Relaxed crystal structures

In4S3 (P42/m), relaxed in r2SCAN:
{"group": "P4_2/m", "cell": {"a": 14.171, "c": 3.894}, "sites": [["In", "4j", 0.7751, 0.2072, 0], ["In", "4j", 0.2889, 0.9785, 0], ["In", "4j", 0.438, 0.1071, 0], ["In", "4j", 0.6545, 0.464, 0], ["S", "4j", 0.324, 0.2597, 0], ["S", "4j", 0.9532, 0.1942, 0], ["S", "4j", 0.8312, 0.5337, 0]]}

In4S3 (C2/m), relaxed in r2SCAN:
{"group": "C2/m", "cell": {"a": 16.709, "b": 3.846, "c": 12.318, "beta": 98.96}, "sites": [["In", "4i", 0.5496, 0, 0.103], ["In", "4i", 0.0304, 0, 0.3998], ["In", "4i", 0.1876, 0, 0.3565], ["In", "4i", 0.8291, 0, 0.1668], ["S", "4i", 0.1478, 0, 0.1358], ["S", "4i", 0.4679, 0, 0.2661], ["S", "4i", 0.7852, 0, 0.3722]]}

In4S3 (Cmc21), relaxed in r2SCANh:
{"group": "Cmc2_1", "cell": {"a": 3.901, "b": 15.932, "c": 11.809}, "sites": [["In", "4a", 0, 0.3361, 0.103], ["In", "4a", 0, 0.7792, 0.4245], ["In", "4a", 0, 0.9473, 0.3656], ["In", "4a", 0, 0.6201, 0.174], ["S", "4a", 0, 0.9313, 0.1449], ["S", "4a", 0, 0.2374, 0.2844], ["S", "4a", 0, 0.545, 0.3773]]}

In4S3 (C2/m), relaxed in r2SCAN:
{"group": "C2/m", "cell": {"a": 16.16, "b": 3.886, "c": 24.117, "beta": 93.21}, "sites": [["In", "4i", 0.5414, 0, 0.0529], ["In", "4i", 0.9965, 0, 0.2064], ["In", "4i", 0.1628, 0, 0.1814], ["In", "4i", 0.8201, 0, 0.0814], ["In", "4i", 0.8842, 0, 0.2916], ["In", "4i", 0.4506, 0, 0.4503], ["In", "4i", 0.2834, 0, 0.4204], ["In", "4i", 0.6016, 0, 0.3306], ["S", "4i", 0.1387, 0, 0.0716], ["S", "4i", 0.4481, 0, 0.1359], ["S", "4i", 0.7603, 0, 0.1846], ["S", "4i", 0.2909, 0, 0.3116], ["S", "4i", 0.9904, 0, 0.3817], ["S", "4i", 0.6863, 0, 0.4296]]}
